Relaxed structures: Fm-3m NaF(100) on Fm-3m PbSe(100)

9 cells of NaF(100) on 5 of PbSe(100), with [01-1] along [01-3]; the film is strained by +0.8% and +0.8% in the plane and +0.0% along its normal. The learned potential PET-MAD placed the film on the substrate, for up to three pairs of terminations. DFT then relaxed up to 6 Å on each side of the interface, with the rest of the substrate held and the rest of the film rigid, and the same atoms of each slab alone.

The interface (72 F, 72 Na, 40 Pb and 40 Se atoms), relaxed in r2SCAN+rVV10:
224
Lattice="4.3452 8.6904 0 -8.6904 4.3452 0 0 0 53.76" pbc="T T F"
Se -4.348 4.338 6.641
Se -0.002 4.338 6.641
Se -4.348 8.683 6.641
Se -0.003 8.683 6.641
Se -4.348 13.028 6.641
Pb -2.178 2.171 6.661
Pb -6.523 6.516 6.661
Pb -2.178 6.516 6.661
Pb 2.167 6.516 6.661
Pb -2.178 10.861 6.661
Se -2.177 2.169 9.546
Pb -4.349 4.345 9.538
Pb -0.003 4.345 9.538
Se -6.522 6.514 9.546
Se -2.177 6.514 9.546
Se 2.168 6.514 9.546
Pb -4.349 8.69 9.538
Pb -0.003 8.69 9.538
Pb 4.342 8.69 9.538
Se -2.177 10.859 9.546
Se 0 0 12.747
Pb -2.173 2.173 12.747
Se -4.345 4.345 12.747
Se 0 4.345 12.747
Pb -6.518 6.518 12.747
Pb -2.173 6.518 12.747
Pb 2.173 6.518 12.747
Se -4.345 8.69 12.747
Se 0 8.69 12.747
Pb -2.173 10.863 12.747
Pb 0 0 15.82
Se -2.173 2.173 15.82
Pb -4.345 4.345 15.82
Pb 0 4.345 15.82
Se -6.518 6.518 15.82
Se -2.173 6.518 15.82
Se 2.173 6.518 15.82
Pb -4.345 8.69 15.82
Pb 0 8.69 15.82
Se -2.173 10.863 15.82
Se 0 0 18.892
Pb -2.173 2.173 18.892
Se -4.345 4.345 18.892
Se 0 4.345 18.892
Pb -6.518 6.518 18.892
Pb -2.173 6.518 18.892
Pb 2.173 6.518 18.892
Se -4.345 8.69 18.892
Se 0 8.69 18.892
Pb -2.173 10.863 18.892
Pb 0 0 21.965
Se -2.173 2.173 21.965
Pb -4.345 4.345 21.965
Pb 0 4.345 21.965
Se -6.518 6.518 21.965
Se -2.173 6.518 21.965
Se 2.173 6.518 21.965
Pb -4.345 8.69 21.965
Pb 0 8.69 21.965
Se -2.173 10.863 21.965
Pb -2.169 2.159 25.117
Se -4.352 4.342 25.124
Se -0.005 4.336 25.126
Pb -6.54 6.524 25.107
Pb -2.165 6.528 25.115
Se -4.346 8.689 25.127
Se -0.014 8.686 25.127
Se 4.337 8.693 25.128
Pb -2.183 10.847 25.11
Pb 2.159 6.518 25.157
Pb -4.361 4.322 27.964
Pb -4.275 8.748 28.046
Pb -0.068 0.093 28.058
Se -2.17 2.184 28.066
Pb 0.068 4.27 28.064
Se -6.531 6.501 28.056
Se -2.194 6.525 28.062
Se 2.164 6.512 28.083
Pb -0.099 8.615 28.08
Se -2.164 10.853 28.06
F -0.629 0.772 31.024
F 0.7 3.76 31.005
F -0.639 8.119 30.976
F -3.629 9.45 31.045
Na -1.468 2.958 31.087
Na -7.155 5.918 31.078
Na 0.037 5.94 31.15
Na -2.832 7.286 31.083
Na -1.447 10.288 31.08
F -3.629 2.269 31.194
F -6.484 3.756 31.183
F -2.123 5.126 31.199
F -4.997 6.63 31.186
Na -5.812 8.79 31.159
Na 1.542 8.802 31.154
Na -4.297 11.626 31.167
Na -4.304 4.452 31.269
F 2.211 6.624 31.292
Na -0.67 0.812 33.396
Na -3.599 2.266 33.441
F -1.409 2.97 33.4
Na -6.487 3.73 33.438
Na 0.738 3.727 33.394
Na -2.129 5.156 33.443
F -7.211 5.915 33.396
F 0.027 5.906 33.426
Na -5.024 6.624 33.438
F -2.834 7.343 33.399
Na -0.681 8.082 33.398
F -5.775 8.78 33.432
F 1.492 8.799 33.428
Na -3.597 9.491 33.398
F -1.435 10.229 33.397
F -4.298 11.673 33.435
F -4.31 4.446 33.486
Na 2.21 6.616 33.483
F -0.684 0.82 35.699
F -3.588 2.269 35.715
Na -1.412 2.989 35.701
F -6.484 3.723 35.714
F 0.754 3.723 35.698
Na -4.309 4.445 35.732
F -2.133 5.166 35.716
Na -7.207 5.899 35.699
Na 0.032 5.896 35.713
F -5.031 6.62 35.714
F 2.208 6.617 35.729
Na -2.855 7.341 35.701
F -0.685 8.07 35.699
Na -5.763 8.785 35.714
Na 1.488 8.793 35.713
F -3.588 9.508 35.7
Na -1.419 10.236 35.7
Na -4.306 11.683 35.715
Na -0.689 0.823 37.994
Na -3.585 2.272 37.994
F -1.413 2.996 37.994
Na -6.482 3.72 37.994
Na 0.76 3.72 37.994
F -4.31 4.444 37.994
Na -2.137 5.168 37.994
F -7.206 5.893 37.994
F 0.036 5.893 37.994
Na -5.034 6.617 37.994
Na 2.208 6.617 37.994
F -2.861 7.341 37.994
Na -0.689 8.065 37.994
F -5.758 8.79 37.994
F 1.484 8.79 37.994
Na -3.585 9.514 37.994
F -1.413 10.238 37.994
F -4.31 11.686 37.994
F -0.689 0.823 40.267
F -3.585 2.272 40.267
Na -1.413 2.996 40.267
F -6.482 3.72 40.267
F 0.76 3.72 40.267
Na -4.31 4.444 40.267
F -2.137 5.168 40.267
Na -7.206 5.893 40.267
Na 0.036 5.893 40.267
F -5.034 6.617 40.267
F 2.208 6.617 40.267
Na -2.861 7.341 40.267
F -0.689 8.065 40.267
Na -5.758 8.79 40.267
Na 1.484 8.79 40.267
F -3.585 9.514 40.267
Na -1.413 10.238 40.267
Na -4.31 11.686 40.267
Na -0.689 0.823 42.54
Na -3.585 2.272 42.54
F -1.413 2.996 42.54
Na -6.482 3.72 42.54
Na 0.76 3.72 42.54
F -4.31 4.444 42.54
Na -2.137 5.168 42.54
F -7.206 5.893 42.54
F 0.036 5.893 42.54
Na -5.034 6.617 42.54
Na 2.208 6.617 42.54
F -2.861 7.341 42.54
Na -0.689 8.065 42.54
F -5.758 8.79 42.54
F 1.484 8.79 42.54
Na -3.585 9.514 42.54
F -1.413 10.238 42.54
F -4.31 11.686 42.54
F -0.682 0.827 44.823
F -3.579 2.276 44.823
Na -1.407 3 44.829
F -6.476 3.724 44.823
F 0.766 3.724 44.823
Na -4.304 4.448 44.829
F -2.131 5.172 44.823
Na -7.201 5.896 44.829
Na 0.041 5.896 44.829
F -5.028 6.621 44.823
F 2.214 6.621 44.823
Na -2.856 7.345 44.829
F -0.682 8.069 44.823
Na -5.753 8.793 44.829
Na 1.49 8.793 44.829
F -3.579 9.518 44.823
Na -1.407 10.242 44.829
Na -4.304 11.69 44.829
Na -0.689 0.822 47.099
Na -3.586 2.27 47.099
F -1.413 2.995 47.132
Na -6.483 3.719 47.099
Na 0.759 3.719 47.099
F -4.309 4.444 47.132
Na -2.138 5.167 47.099
F -7.206 5.892 47.132
F 0.036 5.892 47.132
Na -5.035 6.615 47.099
Na 2.207 6.616 47.099
F -2.861 7.34 47.132
Na -0.689 8.064 47.099
F -5.758 8.789 47.132
F 1.484 8.789 47.132
Na -3.586 9.512 47.099
F -1.413 10.237 47.132
F -4.309 11.686 47.132

The strained slab of Fm-3m NaF(100) alone (72 F and 72 Na atoms), relaxed in r2SCAN+rVV10:
144
Lattice="4.3452 8.6904 0 -8.6904 4.3452 0 0 0 30.24" pbc="T T F"
F -0.696 0.822 7.115
F -3.591 2.268 7.115
Na -1.418 2.992 7.147
F -6.488 3.717 7.111
F 0.755 3.718 7.113
Na -4.316 4.44 7.147
F -2.142 5.165 7.114
Na -7.211 5.889 7.144
Na 0.03 5.891 7.147
F -5.039 6.614 7.113
F 2.203 6.617 7.11
Na -2.866 7.337 7.148
F -0.696 8.064 7.117
Na -5.761 8.787 7.143
Na 1.479 8.787 7.146
F -3.59 9.511 7.115
Na -1.417 10.236 7.144
Na -4.314 11.684 7.145
Na -0.694 0.822 9.419
Na -3.588 2.271 9.419
F -1.417 2.997 9.426
Na -6.486 3.719 9.418
Na 0.754 3.719 9.418
F -4.314 4.445 9.424
Na -2.141 5.167 9.419
F -7.211 5.891 9.423
F 0.031 5.893 9.423
Na -5.04 6.617 9.418
Na 2.203 6.615 9.417
F -2.866 7.34 9.426
Na -0.694 8.064 9.422
F -5.764 8.79 9.421
F 1.478 8.79 9.426
Na -3.586 9.512 9.419
F -1.417 10.239 9.426
F -4.315 11.685 9.425
F -0.689 0.824 11.709
F -3.586 2.272 11.71
Na -1.415 2.996 11.71
F -6.485 3.719 11.709
F 0.759 3.721 11.708
Na -4.311 4.445 11.707
F -2.137 5.17 11.71
Na -7.21 5.89 11.709
Na 0.035 5.892 11.708
F -5.037 6.616 11.708
F 2.205 6.616 11.708
Na -2.864 7.337 11.712
F -0.69 8.066 11.708
Na -5.761 8.791 11.708
Na 1.481 8.79 11.709
F -3.588 9.511 11.708
Na -1.415 10.236 11.709
Na -4.313 11.685 11.709
Na -0.689 0.823 13.992
Na -3.586 2.272 13.992
F -1.414 2.996 13.992
Na -6.483 3.72 13.992
Na 0.759 3.72 13.992
F -4.31 4.444 13.992
Na -2.138 5.168 13.992
F -7.207 5.893 13.992
F 0.035 5.893 13.992
Na -5.035 6.617 13.992
Na 2.207 6.617 13.992
F -2.862 7.341 13.992
Na -0.69 8.065 13.992
F -5.759 8.79 13.992
F 1.483 8.79 13.992
Na -3.586 9.514 13.992
F -1.414 10.238 13.992
F -4.311 11.686 13.992
F -0.689 0.823 16.265
F -3.586 2.272 16.265
Na -1.414 2.996 16.265
F -6.483 3.72 16.265
F 0.759 3.72 16.265
Na -4.31 4.444 16.265
F -2.138 5.168 16.265
Na -7.207 5.893 16.265
Na 0.035 5.893 16.265
F -5.035 6.617 16.265
F 2.207 6.617 16.265
Na -2.862 7.341 16.265
F -0.69 8.065 16.265
Na -5.759 8.79 16.265
Na 1.483 8.79 16.265
F -3.586 9.514 16.265
Na -1.414 10.238 16.265
Na -4.311 11.686 16.265
Na -0.689 0.823 18.538
Na -3.586 2.272 18.538
F -1.414 2.996 18.538
Na -6.483 3.72 18.538
Na 0.759 3.72 18.538
F -4.31 4.444 18.538
Na -2.138 5.168 18.538
F -7.207 5.893 18.538
F 0.035 5.893 18.538
Na -5.035 6.617 18.538
Na 2.207 6.617 18.538
F -2.862 7.341 18.538
Na -0.69 8.065 18.538
F -5.759 8.79 18.538
F 1.483 8.79 18.538
Na -3.586 9.514 18.538
F -1.414 10.238 18.538
F -4.311 11.686 18.538
F -0.683 0.827 20.821
F -3.58 2.276 20.821
Na -1.408 3 20.827
F -6.477 3.724 20.821
F 0.765 3.724 20.821
Na -4.305 4.448 20.827
F -2.132 5.172 20.821
Na -7.202 5.896 20.827
Na 0.04 5.896 20.827
F -5.029 6.621 20.821
F 2.213 6.621 20.821
Na -2.857 7.345 20.827
F -0.683 8.069 20.821
Na -5.753 8.793 20.827
Na 1.489 8.793 20.827
F -3.58 9.518 20.821
Na -1.408 10.242 20.827
Na -4.305 11.69 20.827
Na -0.69 0.822 23.097
Na -3.587 2.27 23.097
F -1.414 2.995 23.13
Na -6.484 3.719 23.097
Na 0.758 3.719 23.097
F -4.31 4.444 23.13
Na -2.139 5.167 23.097
F -7.207 5.892 23.13
F 0.035 5.892 23.13
Na -5.035 6.615 23.097
Na 2.207 6.615 23.097
F -2.862 7.34 23.13
Na -0.69 8.064 23.097
F -5.759 8.789 23.13
F 1.483 8.789 23.13
Na -3.587 9.512 23.097
F -1.414 10.237 23.13
F -4.31 11.686 23.13
